Trigonal CsLiZnTe2 from first principles

CsLiZnTe2 was built from NaLiZnTe2 (P3m1; itself a constructed crystal) by replacing Na by Cs.

The geometry is from r2SCAN (our DFT code, 500 eV cutoff) under symmetry constraints. Single-point runs followed with the hybrid HSE06 (VASP) and mBJ+SOC (VASP). Values from PBEsol (our DFT code) follow a separate relaxation.

Computing times, on virtual CPUs of a shared AMD EPYC server
Method | k-points | One run
r2SCAN (our DFT code) | 6×6×3 | 42 s on 1 CPU
PBEsol (our DFT code) | 6×6×3 | 15 s on 1 CPU
MVS (VASP) | 6×6×3 | not given
mBJ+SOC (VASP) | 6×6×3 | not given
HSE06 (VASP) | 4×4×2 | not given
CAM-B3LYP (our DFT code) | 4×4×2 | 60 s on 1 CPU
One run is the wall time to compute the 5-atom cell from scratch, at fixed geometry with those k-points, plus any analysis of its bands, orbitals and charges, which differs between methods.

The crystal is trigonal, P3m1 (No. 156), with a = 4.569 Å, c = 9.066 Å. Its sites are Li 1b (1/3, 2/3, 0.354); Cs 1a (0, 0, 0.983); Zn 1c (2/3, 1/3, 0.564); Te 1b (1/3, 2/3, 0.669), 1c (2/3, 1/3, 0.276). Li has 4 Te at 2.73 to 2.86 Å; Zn has 4 Te at 2.61 to 2.81 Å.

Property | Method and value
Band gap (eV) | r2SCAN gives 1.22, HSE06 gives 1.62, PBEsol gives 0.78, mBJ+SOC gives 1.63
Formation energy (eV/atom) | r2SCAN gives −0.977, PBEsol gives −0.800
Volume per atom (Å³) | r2SCAN gives 32.78, PBEsol gives 31.41
Bulk modulus (GPa) | PBEsol gives 25
Harmonic-mean electron mass (m_e) | r2SCAN gives 0.171, PBEsol gives 0.134, mBJ+SOC gives 0.236
Harmonic-mean hole mass (m_e) | r2SCAN gives 0.49, PBEsol gives 0.39, mBJ+SOC gives 0.58
Shear modulus (GPa) | PBEsol gives 14

In r2SCAN the gap is direct; the valence edge is mainly Te p; the conduction edge is mainly Zn s and Te s. CAM-B3LYP typically makes a semiconductor's gap 2.5 eV too wide. The hybrid CAM-B3LYP in our DFT code disagrees on the band gap, giving 4.06 eV.

At 0 K, r2SCAN finds no imaginary vibration at the zone centre.